Relaxed surfaces of AgMgInSe3 (Cm)

Miller indices refer to the conventional cell with roughly a = 14.3 Å, b = 4.3 Å, c = 6.1 Å, beta = 115.3°. A slab's termination, or an adsorbate's site, needn't be the most stable one. Unless it was free, the lattice is the bulk crystal's, which may come from another functional.

A (010) slab (5 Ag, 5 In, 5 Mg and 15 Se atoms), relaxed in r2SCAN+rVV10:
30
Lattice="6.0405 0 0 -0.0673 12.7224 0 0 0 22.8628" pbc="T T F"
Se 4.611 6.33 6.749
Se 4.399 2.217 7.099
Se 4.35 10.56 7.09
Mg 5.698 4.257 7.695
In 5.544 8.452 7.71
Ag 5.579 0.032 7.873
Ag 3.371 6.371 9.065
In 3.017 2.137 9.246
Se 1.572 4.343 9.329
Se 1.555 8.477 9.314
Mg 3.028 10.692 9.256
Se 1.619 0.002 9.382
Ag 5.959 0.038 11.431
Se 4.535 2.285 11.431
Mg 0.117 4.327 11.431
Se 4.58 6.362 11.431
In -0.001 8.477 11.431
Se 4.439 10.521 11.431
Se 1.619 0.002 13.481
Se 1.572 4.343 13.534
Se 1.555 8.477 13.549
In 3.017 2.137 13.617
Mg 3.028 10.692 13.607
Ag 3.371 6.371 13.798
Ag 5.579 0.032 14.99
Mg 5.698 4.257 15.168
In 5.544 8.452 15.153
Se 4.399 2.217 15.764
Se 4.35 10.56 15.773
Se 4.611 6.33 16.114

A (100) slab (2 Ag, 2 In, 2 Mg and 6 Se atoms), relaxed in r2SCAN+rVV10 with the first 4 atoms held:
12
Lattice="4.2314 0 0 0 6.0405 0 0 0 25.0818" pbc="T T F"
Se 0 4.393 11.447
Mg 2.116 2.959 11.521
Se 2.116 1.468 13.561
Ag 0 5.95 13.595
Se 0 4.594 7.044
Ag 2.116 3.38 7.837
In 0 5.828 9.216
Se 2.116 1.363 9.505
In 2.116 2.866 15.656
Se 0 4.417 15.783
Mg 0 0.326 17.337
Se 2.116 1.531 17.936

A (11-2) slab (5 Ag, 5 In, 5 Mg and 15 Se atoms), relaxed in r2SCAN+rVV10 with the first 10 atoms held:
30
Lattice="7.3666 0 0 -2.4319 9.1518 0 0 0 25.6589" pbc="T T F"
Se 4.978 6.168 11.224
In -1.197 8.523 11.154
Ag 2.455 6.517 12.023
Se 1.172 4.224 12.055
Se 4.893 2.302 12.775
Mg 6.159 4.523 12.85
Se 1.259 0.273 13.635
In 2.45 2.629 13.566
Ag 6.102 0.623 14.435
Se 2.387 7.481 14.467
Se 3.616 6.655 7.053
Se -0.049 4.886 7.689
Ag 4.34 8.631 8.29
Mg 1.514 6.642 8.412
Se 3.775 2.885 8.707
In 4.983 5.128 8.658
Ag 1.403 3.64 9.402
Se 0.078 1.246 9.863
Mg 4.92 1.384 10.316
Se 1.266 8.243 10.408
Se -1.382 5.476 15.196
Mg -0.04 7.651 15.181
Ag -0.296 3.224 15.857
In 3.527 5.778 16.03
Se 2.355 3.392 16.092
Mg 3.595 1.361 16.991
Se 5.974 1.765 17.628
Se -0.138 8.472 17.624
In 4.688 8.673 17.665
Se 3.492 6.614 18.441

A (601) slab (6 Ag, 6 In, 6 Mg and 18 Se atoms), relaxed in r2SCAN+rVV10 with the first 14 atoms held:
36
Lattice="4.2314 0 0 2.1157 22.1103 0 0 0 24.7427" pbc="T T F"
Se 4.231 3.662 10.591
Ag 4.231 11.544 10.676
Se 2.116 13.046 11.092
Mg 2.116 20.846 11.304
Se 2.116 0.13 11.647
In 2.116 7.96 11.797
Se 4.231 9.447 12.329
Ag 4.231 17.329 12.414
Se 2.116 18.831 12.83
Mg 4.231 4.521 13.042
Se 2.116 5.915 13.384
In 2.116 13.745 13.535
Se 4.231 15.232 14.067
Ag 2.116 1.003 14.151
Se 2.116 1.847 7.473
Ag 4.231 0.452 7.81
Se 4.231 11.151 8.068
In 4.231 18.659 8.094
Mg 2.116 9.952 8.492
Se 2.116 20.159 8.767
Se 2.116 7.462 9.269
Ag 4.231 6.015 9.566
Se 4.231 16.591 9.808
In 2.116 2.162 9.985
Mg 2.116 15.274 10.049
Se 4.231 2.572 14.645
Mg 4.231 10.359 14.842
Se 2.116 11.801 15.176
In 2.116 19.802 15.255
Ag 2.116 7.232 15.763
Se 4.231 21.168 15.904
Mg 4.231 16.793 16.042
Se 4.231 8.456 16.519
In 4.231 4.118 16.629
Se 2.116 17.747 16.924
Se 2.116 5.019 17.741

A (010) slab with H added as an adsorbate (4 Ag, 1 H, 4 In, 4 Mg and 12 Se atoms, net moment 1 μB), relaxed in r2SCAN+rVV10 with the first 12 atoms held:
25
Lattice="6.0423 0 0 -0.0596 12.7181 0 0 0 20.7455" pbc="T T F"
Se 4.358 6.344 5.692
Se 4.231 2.208 5.874
Se 4.239 10.571 5.853
Mg 5.518 4.253 6.45
In 5.43 8.463 6.462
Ag 5.448 0.048 6.609
In 2.91 2.12 8.065
Se 1.414 4.23 8.065
Ag 2.968 6.379 8.065
Se 1.436 8.561 8.065
Mg 2.968 10.661 8.065
Se 1.473 12.702 8.065
Se 4.485 10.675 10.139
Se 4.493 2.15 10.157
Se 4.583 6.319 10.156
Ag 0.225 0.127 10.34
Mg 0.055 4.178 10.273
In 5.957 8.515 10.308
Ag 2.537 6.508 11.709
Mg 2.565 10.839 11.789
Se 1.581 4.244 12.284
Se 1.392 8.685 12.378
In 3.127 2.135 12.457
Se 1.482 0.161 12.607
H 4.333 2.309 13.673

A (010) slab with H added as an adsorbate (4 Ag, 1 H, 4 In, 4 Mg and 12 Se atoms), relaxed in r2SCAN+rVV10 with the first 12 atoms held:
25
Lattice="6.0423 0 0 -0.0596 12.7181 0 0 0 20.7455" pbc="T T F"
Se 4.358 6.344 5.692
Se 4.231 2.208 5.874
Se 4.239 10.571 5.853
Mg 5.518 4.253 6.45
In 5.43 8.463 6.462
Ag 5.448 0.048 6.609
In 2.91 2.12 8.065
Se 1.414 4.23 8.065
Ag 2.968 6.379 8.065
Se 1.436 8.561 8.065
Mg 2.968 10.661 8.065
Se 1.473 12.702 8.065
Se 4.706 6.272 10.031
Se 4.503 2.074 10.231
Se 4.398 10.593 10.204
Mg 0.059 4.129 10.288
In 5.986 8.502 10.288
Ag 0.151 12.634 10.391
In 2.056 1.857 11.365
Ag 2.874 7.168 11.417
H 2.568 4.824 11.78
Mg 2.496 10.681 11.91
Se 1.424 4.264 12.529
Se 1.194 8.592 12.52
Se 1.316 12.615 12.877

A (010) slab with H added as an adsorbate (4 Ag, 1 H, 4 In, 4 Mg and 12 Se atoms, net moment 1 μB), relaxed in r2SCAN+rVV10 with the first 12 atoms held:
25
Lattice="6.0423 0 0 -0.0596 12.7181 0 0 0 20.7455" pbc="T T F"
Se 4.358 6.344 5.692
Se 4.231 2.208 5.874
Se 4.239 10.571 5.853
Mg 5.518 4.253 6.45
In 5.43 8.463 6.462
Ag 5.448 0.048 6.609
In 2.91 2.12 8.065
Se 1.414 4.23 8.065
Ag 2.968 6.379 8.065
Se 1.436 8.561 8.065
Mg 2.968 10.661 8.065
Se 1.473 12.702 8.065
Se 4.607 6.428 10.11
Se 4.56 10.76 10.163
H 1.09 1.719 10.291
Se 4.374 2.245 10.257
Mg 0.016 4.332 10.303
In -0.008 8.546 10.338
Ag 0.189 0.186 10.378
Ag 2.542 6.323 11.64
In 2.267 2.122 11.809
Mg 2.677 10.713 11.88
Se 1.45 8.597 12.406
Se 1.233 4.307 12.538
Se 1.429 12.652 12.847

A (010) slab with H added as an adsorbate (4 Ag, 1 H, 4 In, 4 Mg and 12 Se atoms), relaxed in r2SCAN+rVV10 with the first 12 atoms held:
25
Lattice="6.0423 0 0 -0.0596 12.7181 0 0 0 20.7455" pbc="T T F"
Se 4.358 6.344 5.692
Se 4.231 2.208 5.874
Se 4.239 10.571 5.853
Mg 5.518 4.253 6.45
In 5.43 8.463 6.462
Ag 5.448 0.048 6.609
In 2.91 2.12 8.065
Se 1.414 4.23 8.065
Ag 2.968 6.379 8.065
Se 1.436 8.561 8.065
Mg 2.968 10.661 8.065
Se 1.473 12.702 8.065
Se 4.708 6.385 10.073
Se 4.52 2.081 10.202
Se 4.501 10.753 10.151
Mg 0.083 4.127 10.337
In 0.041 8.698 10.322
Ag 0.389 0.07 10.454
H 3.875 6.42 11.329
In 2.233 1.983 11.528
Mg 2.699 10.799 11.91
Ag 1.938 6.344 12.15
Se 1.368 8.736 12.499
Se 1.169 4.06 12.639
Se 1.439 12.671 12.903
